Relaxed surfaces of MgTi2As2O10 (P21/c)

Miller indices refer to the conventional cell with roughly a = 7.6 Å, b = 7.6 Å, c = 7.5 Å, beta = 120.3°. A slab's termination, or an adsorbate's site, needn't be the most stable one. Unless it was free, the lattice is the bulk crystal's, which may come from another functional.

A (100) slab (8 As, 4 Mg, 40 O and 8 Ti atoms), relaxed in r2SCAN+rVV10:
60
Lattice="7.4042 0 0 0 7.5532 0 0 0 27.9028" pbc="T T F"
O 1.005 1.828 7.511
O 4.729 1.803 7.598
Mg 4.402 3.398 8.627
As 0.953 2.806 8.778
O 2.4 3.854 8.844
O 4.673 5.27 8.791
O 0.856 6.036 8.782
As 4.678 0.805 8.909
O 6.917 3.766 8.922
O 3.232 7.503 8.946
Ti 2.542 5.783 9.182
O 6.085 7.499 9.205
Ti 6.437 5.615 9.255
O 4.569 1.991 10.192
O 1.061 2.054 10.325
O 2.562 5.749 11.023
O 6.427 5.515 11.099
Ti 1.082 1.761 12.126
Ti 4.765 2.101 12.126
O 4.071 3.87 12.246
O 0.383 7.526 12.343
O 4.995 0.036 12.354
O 2.753 1.333 12.44
O 6.43 2.514 12.361
As 2.657 4.764 12.378
As 6.384 6.623 12.369
O 1.288 3.803 12.511
O 6.308 5.603 13.695
O 2.72 5.812 13.665
Mg 3.58 0.049 13.922
Mg 7.259 3.825 13.981
O 4.531 1.826 14.208
O 0.715 2.035 14.238
O 2.147 0.027 15.392
As 0.778 0.987 15.525
As 4.455 2.846 15.533
O 5.844 3.812 15.549
O 0.682 5.109 15.463
O 4.41 6.291 15.542
O 3.052 3.75 15.56
O 6.768 0.093 15.657
Ti 2.353 5.538 15.777
Ti 6.074 5.878 15.777
O 4.412 1.739 16.803
O 0.873 1.973 16.88
O 2.374 5.83 17.577
O 6.27 5.767 17.71
Ti 4.403 1.838 18.648
Ti 0.893 2.006 18.721
O 4.754 3.722 18.698
O 0.203 3.727 18.957
As 6.161 4.582 18.994
O 3.922 7.543 18.981
O 1.035 0.077 19.059
O 6.166 1.493 19.112
O 2.579 2.26 19.12
As 2.482 6.583 19.125
Mg 6.437 7.175 19.275
O 6.11 5.58 20.305
O 2.43 5.605 20.392

A (100) slab (8 As, 4 Mg, 40 O and 8 Ti atoms), relaxed in r2SCAN+rVV10:
60
Lattice="7.4042 0 0 0 7.5532 0 0 0 27.3397" pbc="T T F"
O 2.633 5.679 7.188
O 6.335 5.65 7.188
As 6.383 4.741 8.503
As 2.681 6.589 8.503
O 4.053 0.076 8.663
O 0.351 3.701 8.663
O 1.34 0.114 8.772
O 5.042 3.663 8.772
O 6.495 1.277 8.916
Ti 4.814 1.716 8.935
Ti 1.112 2.061 8.935
O 2.793 2.499 8.916
O 6.426 5.636 9.976
O 2.724 5.694 9.976
Mg 3.605 3.908 10.244
Mg 7.307 7.422 10.244
O 0.835 1.711 10.812
O 4.537 2.065 10.812
O 2.177 3.834 11.746
O 5.879 7.495 11.746
O 4.431 5.051 11.786
O 0.729 6.279 11.786
Ti 6.106 5.431 11.975
Ti 2.403 5.899 11.975
O 3.12 0.112 12.065
As 4.57 0.941 12.085
As 0.868 2.836 12.085
O 6.822 3.665 12.065
O 4.784 1.825 13.467
O 1.082 1.952 13.467
O 2.487 5.601 13.872
O 6.189 5.729 13.872
O 4.151 3.888 15.274
As 2.7 4.717 15.255
As 6.402 6.613 15.255
O 0.449 7.441 15.274
Ti 1.165 1.655 15.365
Ti 4.867 2.122 15.365
O 5.094 0.058 15.594
O 2.84 1.274 15.554
O 6.542 2.503 15.554
O 1.392 3.719 15.594
O 6.435 5.488 16.528
O 2.733 5.842 16.528
Mg 3.666 0.131 17.096
Mg 7.368 3.645 17.096
O 0.844 1.86 17.364
O 4.546 1.917 17.364
O 0.776 5.054 18.424
Ti 2.456 5.492 18.405
Ti 6.158 5.838 18.405
O 4.478 6.276 18.424
O 5.931 3.891 18.568
O 2.229 7.439 18.568
O 3.217 3.852 18.676
O 6.919 7.478 18.676
As 0.887 0.964 18.837
As 4.589 2.813 18.837
O 0.936 1.874 20.152
O 4.638 1.903 20.152

A (10-2) slab (12 As, 6 Mg, 60 O and 12 Ti atoms), relaxed in r2SCAN+rVV10:
90
Lattice="7.5532 0 0 0 13.2055 0 0 0 27.8089" pbc="T T F"
O 0.43 5.213 8.064
O 3.347 11.816 8.064
O 7.417 1.517 8.798
O 3.912 8.12 8.798
O 5.715 3.722 9.085
As 6.765 5.087 9.11
O 5.615 10.325 9.085
As 4.565 11.69 9.11
O 5.608 6.329 9.216
O 5.722 12.932 9.216
Ti 5.836 1.879 9.262
Ti 5.494 8.482 9.262
O 3.802 1.73 9.634
O 7.528 8.333 9.634
Mg 7.517 0.03 10.123
Mg 3.812 6.633 10.123
O 7.43 4.94 10.745
O 3.9 11.543 10.745
O 1.837 0.178 10.87
O 1.94 6.781 10.87
As 2.848 1.565 10.963
As 0.928 8.168 10.963
O 6.311 1.504 11.097
O 5.019 8.106 11.097
O 1.865 2.927 11.21
O 1.912 9.53 11.21
Ti 1.531 4.792 11.454
O 3.664 5.084 11.486
Ti 2.246 11.395 11.454
O 0.112 11.687 11.486
O 3.764 1.352 12.394
O 0.013 7.954 12.394
Ti 5.786 1.684 12.769
O 5.569 3.534 12.797
Ti 5.544 8.287 12.769
O 5.761 10.137 12.797
As 4.654 4.932 12.857
As 6.676 11.535 12.857
O 5.743 6.198 12.958
O 5.587 12.8 12.958
O 1.191 5.033 13.134
O 2.586 11.636 13.134
O 7.517 1.572 13.544
O 3.813 8.175 13.544
Mg 0 6.528 13.904
Mg 3.777 13.131 13.904
O 3.74 4.881 14.265
O 0.036 11.483 14.265
O 4.967 1.42 14.675
O 6.363 8.023 14.675
O 1.966 0.255 14.851
O 1.81 6.858 14.851
As 0.878 1.521 14.952
O 1.792 2.919 15.011
Ti 2.009 4.769 15.04
As 2.899 8.124 14.952
O 1.985 9.522 15.011
Ti 1.767 11.371 15.04
O 7.541 5.101 15.414
O 3.789 11.704 15.414
O 7.441 1.369 16.322
O 3.889 7.971 16.322
Ti 5.307 1.661 16.355
Ti 6.023 8.264 16.355
O 5.641 3.526 16.599
O 5.689 10.129 16.599
O 2.534 4.949 16.712
O 1.243 11.552 16.712
As 6.625 4.888 16.846
As 4.705 11.491 16.846
O 5.613 6.275 16.939
O 5.716 12.878 16.939
O 3.653 1.513 17.064
O 0.124 8.115 17.064
Mg 3.741 6.423 17.686
Mg 0.036 13.026 17.686
O 0.026 4.723 18.175
O 3.751 11.325 18.175
Ti 2.059 4.574 18.547
Ti 1.717 11.177 18.547
O 1.831 0.124 18.593
O 1.946 6.726 18.593
As 2.988 1.366 18.699
O 1.939 2.731 18.723
As 0.788 7.968 18.699
O 1.838 9.334 18.723
O 3.641 4.936 19.011
O 0.136 11.539 19.011
O 4.207 1.24 19.745
O 7.123 7.843 19.745

A (111) slab (16 As, 8 Mg, 80 O and 16 Ti atoms), relaxed in r2SCAN+rVV10 with the first 58 atoms held:
120
Lattice="10.577 0 0 -2.7089 10.3925 0 0 0 29.6299" pbc="T T F"
O 9.986 1.238 11.664
O 8.448 6.49 11.707
O 0.243 3.867 11.856
O -1.215 9.214 12.204
O 8.191 3.365 12.426
O 2.991 3.298 12.481
O 6.886 8.64 12.628
O 1.568 8.662 12.61
As 6.558 3.097 12.705
As 5.229 8.333 12.713
O 2.012 5.944 12.885
Ti -0.634 2.879 12.978
Mg 0 0 13.136
Mg 5.289 0 13.136
O 3.387 0.65 13.054
O 4.481 9.743 13.217
Ti 8.502 7.514 13.293
O 5.856 4.449 13.386
O 0.982 1.753 13.643
As 2.639 2.06 13.558
As 1.31 7.296 13.566
O 6.3 1.73 13.662
O -0.323 7.028 13.846
O 4.877 7.095 13.79
O 9.083 1.178 14.067
O 7.625 6.525 14.415
O -0.58 3.902 14.564
O -2.118 9.155 14.607
Ti 7.624 0.631 14.827
Ti 5.638 5.678 14.803
O 2.094 7.546 15.023
O 3.265 2.407 15.065
O 2.928 10.176 15.214
O 4.179 5.13 15.563
O 5.676 9.607 15.839
O 0.299 9.674 15.784
O 1.703 4.556 15.987
O 6.962 4.578 15.968
As 0.046 4.249 16.072
As -1.334 9.406 16.064
O 7.406 1.86 16.244
Ti 2.051 9.188 16.337
O 6.072 6.959 16.413
Mg 2.685 6.309 16.494
Mg 7.974 6.309 16.494
O -0.702 5.659 16.575
O 0.673 0.365 16.744
Ti 3.319 3.43 16.652
As 6.704 3.212 16.925
As 5.325 8.369 16.917
O -1.592 8.039 17.02
O 3.667 8.062 17.002
O -0.306 3.011 17.149
O 5.071 2.944 17.204
O 1.191 7.487 17.426
O 2.442 2.441 17.774
O 2.105 10.211 17.923
O 3.276 5.071 17.965
O 7.264 8.915 6.789
O 2.215 1.56 7.697
O 0.252 6.135 8.146
Ti 6.897 8.543 8.311
O 5.23 7.581 8.453
O -0.605 2.37 9.127
O 8.088 7.276 9.12
O 2.589 7.481 9.099
As 2.572 2.026 9.185
O 4.4 2.369 9.253
Mg -0.168 4.305 9.348
As 0.952 7.042 9.325
O 6.936 10.004 9.558
O 8.492 4.619 9.716
O 1.898 3.487 9.767
Ti 4.261 7.011 9.774
O 0.309 8.488 9.944
O 7.612 1.206 10.061
As 9.376 1.171 10.065
Ti 5.787 1.31 10.066
Mg 4.935 4.16 10.113
As 7.79 6.03 10.197
O 6.074 5.759 10.303
O 2.393 0.877 10.447
O 3.526 5.368 10.524
O 0.815 5.871 10.58
O 5.095 0.125 11.044
O 5.774 2.845 11.246
O 4.544 8.125 11.207
Ti 0.206 9.721 11.379
Ti 2.017 4.683 11.463
Ti 0.668 1.625 18.167
Ti -0.23 6.98 18.251
O 7.488 3.464 18.384
O 6.009 8.577 18.423
O 8.167 6.184 18.585
O 1.87 0.437 19.05
O 9.736 0.941 19.106
O 0.292 5.432 19.183
O 7.188 0.55 19.327
As 5.472 0.279 19.433
Mg 8.327 2.149 19.517
Ti 7.475 4.999 19.563
As 3.886 5.138 19.565
O 5.65 5.102 19.569
O -0.332 8.214 19.686
O 4.77 1.69 19.914
O 0.787 2.822 19.863
Ti 6.292 9.69 19.856
O 3.617 6.697 20.072
Mg 2.853 2.004 20.282
As -0.976 9.659 20.305
O 8.862 3.94 20.376
As 0.113 4.282 20.445
O 3.29 3.939 20.503
O 7.965 9.22 20.531
O 2.465 9.425 20.51
O 5.324 9.12 21.177
Ti 3.656 8.158 21.319
O 2.433 0.174 21.484
O 0.47 4.749 21.933
O 3.289 7.787 22.84

A (001) slab (8 As, 4 Mg, 40 O and 8 Ti atoms), relaxed in r2SCAN+rVV10 with the first 34 atoms held:
60
Lattice="7.5532 0 0 0 7.6349 0 0 0 29.9865" pbc="T T F"
O 6.263 0.858 11.637
As 2.818 0.956 11.8
As 6.594 4.819 11.785
O 2.487 4.917 11.947
O 5.522 5.943 12.408
O 1.888 2.126 12.543
O 3.797 0.157 12.918
O 7.491 4.146 13.034
Ti 5.856 0.227 13.199
Mg 3.777 5.775 13.393
Ti 1.698 3.688 13.586
O 0.062 7.404 13.752
O 3.756 3.758 13.867
O 5.665 1.789 14.243
O 2.031 5.607 14.378
O 5.067 6.633 14.838
As 4.736 2.959 14.986
As 0.959 6.731 15.001
O 1.29 3.057 15.148
O 5.808 4.083 15.609
O 1.889 0.266 15.744
O 7.533 5.932 16.119
O 3.839 2.286 16.235
Ti 5.474 6.002 16.4
Mg 0 3.915 16.594
Ti 2.079 1.828 16.787
O 3.714 5.544 16.953
O 0.021 1.898 17.068
O 5.665 7.564 17.444
O 1.746 3.748 17.579
O 6.263 4.773 18.039
As 6.594 1.099 18.187
As 2.818 4.872 18.202
O 2.487 1.197 18.349
O 1.056 4.054 8.156
O 6.02 3.126 8.693
O 0.344 1.22 8.81
As 0.181 2.868 8.893
O 3.434 4.44 9.484
Ti 4.584 3.149 9.832
Mg 0.04 0.155 10.434
Ti 1.809 4.796 10.354
O 3.707 1.696 10.538
O 0.716 3.265 10.536
O 7.483 5.705 10.611
O 1.866 7.465 11.024
O 5.534 3.616 11.3
O 1.758 6.074 18.686
O 5.643 2.225 18.962
O 7.484 0.359 19.449
O 3.706 3.985 19.376
O 4.492 6.425 19.451
Mg 3.817 1.9 19.552
Ti 5.586 4.894 19.632
Ti 0.808 6.541 20.155
O 7.211 5.25 20.503
As 3.958 6.822 21.094
O 4.121 0.835 21.177
O 2.243 6.564 21.293
O 4.833 5.637 21.831

A (100) slab (12 As, 6 Mg, 60 O and 12 Ti atoms), relaxed in r2SCAN+rVV10 with the first 36 atoms held:
90
Lattice="7.4042 0 0 0 7.5532 0 0 0 34.5043" pbc="T T F"
O 6.335 5.522 13.601
O 2.633 5.808 13.601
Mg 3.569 0 13.951
Mg 7.271 3.777 13.951
O 4.505 1.746 14.301
O 0.802 2.031 14.301
O 0.685 5.067 15.42
O 4.387 6.263 15.42
O 6.763 0.062 15.54
O 3.061 3.714 15.54
O 5.847 3.797 15.457
O 2.145 7.533 15.457
As 0.776 0.959 15.586
As 4.478 2.818 15.586
Ti 2.353 5.474 15.658
Ti 6.055 5.856 15.658
O 0.831 1.889 16.971
O 4.533 1.888 16.971
O 2.47 5.665 17.534
O 6.173 5.665 17.534
Ti 4.651 1.698 18.846
Ti 0.948 2.079 18.846
As 6.227 4.736 18.918
As 2.525 6.594 18.918
O 1.157 0.021 19.047
O 0.241 3.839 18.964
O 4.859 3.756 19.047
O 3.943 7.491 18.964
O 6.318 1.29 19.085
O 2.616 2.487 19.085
O 2.499 5.522 20.203
O 6.201 5.808 20.203
Mg 7.137 0 20.553
Mg 3.435 3.777 20.553
O 0.669 1.746 20.903
O 4.371 2.031 20.903
O 1.027 1.781 7.534
O 4.743 1.78 7.632
Mg 4.433 3.376 8.655
O 4.699 5.256 8.724
O 0.886 6.01 8.719
As 0.976 2.766 8.797
As 4.701 0.789 8.948
O 6.945 3.738 8.922
O 2.425 3.815 8.851
O 3.257 7.483 8.991
Ti 2.567 5.753 9.141
Ti 6.464 5.598 9.196
O 6.112 7.483 9.219
O 4.6 1.975 10.234
O 1.071 2.018 10.348
O 6.437 5.492 11.037
O 2.589 5.688 10.981
Ti 1.098 1.719 12.153
Ti 4.766 2.05 12.182
O 4.076 3.832 12.296
As 2.652 4.717 12.344
As 6.393 6.587 12.317
O 0.389 7.494 12.315
O 6.433 2.451 12.429
O 4.998 7.546 12.355
O 2.773 1.292 12.458
O 1.287 3.756 12.479
O 4.231 5.069 22.047
O 5.717 7.532 22.025
O 2.005 3.769 22.15
O 0.57 6.228 22.075
O 2.928 0.056 22.208
As 4.351 0.94 22.16
As 0.61 2.81 22.187
O 6.614 3.717 22.189
Ti 2.238 5.827 22.322
Ti 5.905 5.495 22.351
O 0.567 1.715 23.467
O 4.415 1.911 23.523
O 5.932 5.794 24.156
O 2.404 5.751 24.27
Ti 0.539 1.821 25.308
O 0.892 3.706 25.285
Ti 4.436 1.976 25.364
O 3.746 3.706 25.513
As 2.303 4.566 25.556
O 0.058 7.515 25.582
O 4.578 0.038 25.653
As 6.027 6.542 25.707
O 2.304 1.479 25.78
O 6.117 2.234 25.786
Mg 2.571 7.153 25.849
O 2.261 5.556 26.873
O 5.976 5.558 26.97
